Relaxed structures: P-6m2 TaN(10-10) on Pmc21 AlInN2(010) [wurtzite (10-10)]

11 cells of TaN(10-10) on 5 of AlInN2(010), with [1-21-6] along [10-1]; the film is strained by −2.4% and −2.7% in the plane and +1.2% along its normal. The learned potential PET-MAD placed the film on the substrate, for up to three pairs of terminations. DFT then relaxed up to 6 Å on each side of the interface, with the rest of the substrate held and the rest of the film rigid, and the same atoms of each slab alone.

The interface (40 Al, 40 In, 135 N and 55 Ta atoms), relaxed in r2SCAN+rVV10:
270
Lattice="3.288 5.3682 0 -13.1522 5.3682 0 0 0 48" pbc="T T F"
N -6.577 3.134 6.84
N -3.289 3.134 6.84
N 0 3.134 6.84
N -9.864 8.502 6.84
N -6.577 8.502 6.84
In -9.866 5.17 6.999
In -6.578 5.17 6.999
In -3.29 5.17 6.999
In -0.002 5.17 6.999
In -9.866 10.538 6.999
Al -4.932 2.661 7.624
Al -1.644 2.661 7.624
Al -11.508 8.029 7.624
Al -8.22 8.029 7.624
Al -4.932 8.029 7.624
N -1.646 0.783 7.863
N -11.51 6.151 7.863
N -8.222 6.151 7.863
N -4.934 6.151 7.863
N -1.646 6.151 7.863
N -8.221 3.475 9.389
N -4.933 3.475 9.389
N -1.645 3.475 9.389
N 1.643 3.475 9.389
N -8.221 8.843 9.389
Al -11.508 5.346 9.604
Al -8.22 5.346 9.604
Al -4.932 5.346 9.604
Al -1.644 5.346 9.604
Al 1.644 5.346 9.604
N -0.001 0.509 10.419
N -9.865 5.878 10.419
N -6.577 5.878 10.419
N -3.289 5.878 10.419
N -0.001 5.878 10.419
In -6.577 2.694 10.483
In -3.289 2.694 10.483
In -0.001 2.694 10.483
In -9.865 8.062 10.483
In -6.577 8.062 10.483
In -9.864 5.364 12.514
In -6.576 5.364 12.514
In -3.288 5.364 12.514
In 0 5.364 12.514
In -9.864 10.732 12.514
N -6.576 3.183 12.593
N -3.288 3.183 12.593
N 0 3.183 12.593
N -9.864 8.551 12.593
N -6.576 8.551 12.593
Al -4.932 2.673 13.457
Al -1.644 2.673 13.457
Al -11.508 8.041 13.457
Al -8.22 8.041 13.457
Al -4.932 8.041 13.457
N -1.644 0.796 13.609
N -11.508 6.164 13.609
N -8.22 6.164 13.609
N -4.932 6.165 13.609
N -1.644 6.165 13.609
N -8.22 3.481 15.153
N -4.932 3.481 15.153
N -1.644 3.481 15.153
N 1.644 3.48 15.153
N -8.22 8.849 15.153
Al -11.508 5.357 15.305
Al -8.22 5.357 15.305
Al -4.932 5.357 15.305
Al -1.644 5.357 15.305
Al 1.644 5.357 15.305
N 0 0.499 16.169
In -3.288 2.68 16.248
In 0 2.68 16.248
N -9.864 5.867 16.169
N -6.576 5.867 16.169
N -3.288 5.867 16.169
N 0 5.867 16.169
In -9.864 8.048 16.248
In -6.576 8.048 16.248
In -3.288 8.048 16.248
In -9.864 5.364 18.276
In -6.576 5.364 18.276
In -3.288 5.364 18.276
In 0 5.364 18.276
In -9.864 10.732 18.276
N -6.576 3.183 18.355
N -3.288 3.183 18.355
N 0 3.183 18.355
N -9.864 8.551 18.355
N -6.576 8.551 18.355
Al -4.932 2.673 19.219
Al -1.644 2.673 19.219
Al -11.508 8.041 19.219
Al -8.22 8.041 19.219
Al -4.932 8.041 19.219
N -1.644 0.796 19.371
N -11.508 6.164 19.371
N -8.22 6.164 19.371
N -4.932 6.165 19.371
N -1.644 6.165 19.371
N -8.22 3.481 20.915
N -4.932 3.481 20.915
N -1.644 3.481 20.915
N 1.644 3.48 20.915
N -8.22 8.849 20.915
Al -11.508 5.357 21.068
Al -8.22 5.357 21.068
Al -4.932 5.357 21.068
Al -1.644 5.357 21.068
Al 1.644 5.357 21.068
N 0 0.499 21.931
N -9.864 5.867 21.931
N -6.576 5.867 21.931
N -3.288 5.867 21.931
N 0 5.867 21.931
In -3.288 2.68 22.011
In 0 2.68 22.011
In -9.864 8.048 22.011
In -6.576 8.048 22.011
In -3.288 8.048 22.011
In -0.006 0.005 24.043
In -9.868 5.33 23.996
In -3.25 5.349 24.016
In -0.018 5.338 24.026
In -6.572 5.375 24.039
N -6.557 3.194 24.147
N -3.283 3.174 24.12
N -0.008 3.158 24.139
N -6.567 8.529 24.114
N -9.863 8.563 24.129
Al -4.917 2.654 25.004
Al -1.659 2.652 25.002
N -4.885 6.172 25.046
Al -11.497 8.001 24.98
Al -8.213 8.026 24.978
Al -4.922 8.038 24.995
N -1.687 0.774 25.108
N -11.474 6.131 25.093
N -8.257 6.152 25.083
N -1.632 6.141 25.18
N 1.606 3.41 26.705
N -8.331 3.453 26.723
N -4.806 3.501 26.688
N -1.653 3.454 26.744
Al -4.883 5.416 26.733
N -8.126 8.806 26.696
Al -11.504 5.342 26.806
Al 1.676 5.297 26.784
Al -8.284 5.362 26.776
Al -1.657 5.346 26.879
N 0.003 0.397 27.52
N -6.573 5.682 27.463
N -9.878 5.926 27.732
N -3.326 6.013 27.703
In -0.007 2.485 27.769
In -6.553 3.37 27.849
N 0.043 5.748 27.75
In -9.822 8.279 27.801
In -3.26 2.65 27.86
In -6.572 7.813 27.857
Ta -3.615 6.188 29.605
Ta 0.264 5.379 29.711
Ta -9.901 5.781 29.706
N -0.192 3.327 29.932
N -2.589 2.026 30.036
N -6.471 2.929 29.999
N -9.467 7.87 29.987
N -7.067 9.16 29.962
N -4.075 4.276 30.063
N -1.69 5.829 30.112
N -5.553 6.829 30.062
N 2.171 4.852 30.162
N -7.964 5.329 30.15
N -11.832 6.327 30.163
Ta -0.671 1.411 30.872
Ta -4.557 2.375 30.898
Ta 1.761 2.893 30.858
Ta -2.102 3.914 30.887
Ta -5.98 4.892 30.864
Ta -7.547 7.27 30.875
Ta -5.133 8.77 30.86
Ta -8.978 9.773 30.87
N -6.306 8.035 32.545
N -1.785 0.751 32.635
N 0.56 2.19 32.55
N -3.328 3.151 32.556
N -7.222 4.108 32.554
N -1.011 4.585 32.633
N -11.156 5.067 32.627
N -4.876 5.55 32.63
N -8.664 6.599 32.626
N -2.369 7.078 32.636
N -10.218 8.995 32.557
Ta 0.106 0.223 33.447
Ta -1.39 2.664 33.449
Ta -5.273 3.634 33.448
Ta 0.993 4.145 33.405
Ta -9.169 4.626 33.395
Ta -2.894 5.12 33.438
Ta -6.77 6.074 33.445
Ta -0.479 6.543 33.434
Ta -10.646 7.035 33.398
Ta -4.365 7.517 33.407
Ta -8.265 8.518 33.446
N -2.585 1.929 35.142
N -6.471 2.905 35.142
N -0.194 3.393 35.142
N -4.079 4.369 35.142
N 2.198 4.857 35.142
N -7.965 5.346 35.142
N -1.688 5.834 35.142
N -11.851 6.322 35.142
N -5.574 6.81 35.142
N -9.46 7.786 35.142
N -7.069 9.25 35.142
Ta -0.642 1.442 36.005
Ta -4.528 2.418 36.005
Ta 1.749 2.906 36.005
Ta -2.137 3.882 36.005
Ta -6.023 4.858 36.005
Ta 0.254 5.346 36.005
Ta -9.909 5.834 36.005
Ta -3.632 6.322 36.005
Ta -7.517 7.298 36.005
Ta -5.126 8.762 36.005
Ta -9.012 9.738 36.005
N 0.551 2.175 37.7
N -3.335 3.151 37.7
N -7.221 4.127 37.7
N -0.943 4.615 37.7
N -11.107 5.103 37.7
N -4.829 5.591 37.7
N 1.448 6.079 37.7
N -8.715 6.567 37.7
N -2.438 7.055 37.7
N -6.324 8.031 37.7
N -10.21 9.007 37.7
Ta 0.105 0.223 38.564
Ta -1.39 2.664 38.564
Ta -5.275 3.64 38.564
Ta 1.002 4.128 38.564
Ta -9.161 4.616 38.564
Ta -2.884 5.104 38.564
Ta -6.77 6.08 38.564
Ta -0.493 6.568 38.564
Ta -10.656 7.056 38.564
Ta -4.379 7.544 38.564
Ta -8.265 8.52 38.564
N -2.589 1.933 40.254
N -6.475 2.909 40.254
N -0.198 3.397 40.254
N -4.083 4.373 40.254
N 2.194 4.861 40.254
N -7.969 5.349 40.254
N -1.692 5.837 40.254
N -11.855 6.325 40.254
N -5.578 6.813 40.254
N -9.464 7.789 40.254
N -7.072 9.253 40.254
Ta -0.643 1.446 41.134
Ta -4.529 2.422 41.134
Ta 1.748 2.91 41.134
Ta -2.138 3.886 41.134
Ta -6.023 4.862 41.134
Ta 0.254 5.35 41.134
Ta -9.909 5.838 41.134
Ta -3.632 6.326 41.134
Ta -7.518 7.303 41.134
Ta -5.127 8.767 41.134
Ta -9.012 9.743 41.134

The strained slab of P-6m2 TaN(10-10) alone (55 N and 55 Ta atoms), relaxed in r2SCAN+rVV10:
110
Lattice="3.288 5.3682 0 -13.1522 5.3682 0 0 0 24" pbc="T T F"
N -2.575 1.9 6.507
N -6.461 2.876 6.507
N -0.184 3.364 6.507
N -4.07 4.34 6.507
N 2.207 4.828 6.507
N -7.956 5.316 6.507
N -1.679 5.804 6.507
N -11.842 6.293 6.507
N -5.565 6.78 6.507
N -9.45 7.756 6.507
N -7.059 9.221 6.508
Ta -0.633 1.412 7.143
Ta -4.518 2.388 7.143
Ta 1.759 2.876 7.143
Ta -2.127 3.852 7.143
Ta -6.013 4.828 7.143
Ta 0.264 5.316 7.143
Ta -9.899 5.804 7.143
Ta -3.622 6.292 7.143
Ta -7.508 7.269 7.143
Ta -5.116 8.733 7.143
Ta -9.002 9.709 7.143
N 0.563 2.144 8.901
N -3.323 3.121 8.901
N -7.209 4.097 8.901
N -0.932 4.585 8.901
N -11.095 5.073 8.901
N -4.817 5.561 8.901
N 1.46 6.049 8.901
N -8.703 6.537 8.901
N -2.426 7.025 8.901
N -6.312 8.001 8.901
N -10.198 8.977 8.901
Ta 0.115 0.192 9.764
Ta -1.38 2.632 9.764
Ta -5.266 3.608 9.764
Ta 1.011 4.096 9.764
Ta -9.152 4.585 9.764
Ta -2.874 5.073 9.764
Ta -6.76 6.049 9.764
Ta -0.483 6.537 9.764
Ta -10.646 7.025 9.764
Ta -4.369 7.513 9.764
Ta -8.255 8.489 9.764
N -2.576 1.901 11.482
N -6.462 2.877 11.482
N -0.185 3.365 11.482
N -4.07 4.341 11.482
N 2.207 4.829 11.482
N -7.956 5.317 11.482
N -1.679 5.805 11.482
N -11.842 6.293 11.482
N -5.565 6.781 11.482
N -9.451 7.757 11.482
N -7.06 9.221 11.482
Ta -0.633 1.413 12.345
Ta -4.519 2.389 12.345
Ta 1.758 2.877 12.345
Ta -2.128 3.853 12.345
Ta -6.014 4.83 12.345
Ta 0.263 5.317 12.345
Ta -9.9 5.806 12.345
Ta -3.623 6.294 12.345
Ta -7.508 7.27 12.345
Ta -5.117 8.734 12.345
Ta -9.003 9.71 12.345
N 0.56 2.146 14.041
N -3.326 3.122 14.041
N -7.212 4.098 14.041
N -0.934 4.586 14.041
N -11.098 5.074 14.041
N -4.82 5.562 14.041
N 1.457 6.05 14.041
N -8.706 6.538 14.041
N -2.429 7.026 14.041
N -6.315 8.002 14.041
N -10.201 8.979 14.041
Ta 0.114 0.195 14.904
Ta -1.381 2.635 14.904
Ta -5.266 3.611 14.904
Ta 1.011 4.099 14.904
Ta -9.152 4.587 14.904
Ta -2.875 5.075 14.904
Ta -6.761 6.051 14.904
Ta -0.484 6.539 14.904
Ta -10.647 7.027 14.904
Ta -4.37 7.515 14.904
Ta -8.256 8.491 14.904
N -2.58 1.904 16.594
N -6.466 2.88 16.594
N -0.189 3.368 16.594
N -4.074 4.344 16.594
N 2.203 4.832 16.594
N -7.96 5.32 16.594
N -1.683 5.808 16.594
N -11.846 6.296 16.594
N -5.569 6.784 16.594
N -9.455 7.761 16.594
N -7.064 9.225 16.594
Ta -0.634 1.418 17.475
Ta -4.52 2.394 17.475
Ta 1.757 2.882 17.475
Ta -2.129 3.858 17.475
Ta -6.014 4.834 17.475
Ta 0.263 5.322 17.475
Ta -9.9 5.81 17.475
Ta -3.623 6.298 17.475
Ta -7.509 7.274 17.475
Ta -5.118 8.738 17.475
Ta -9.004 9.714 17.475
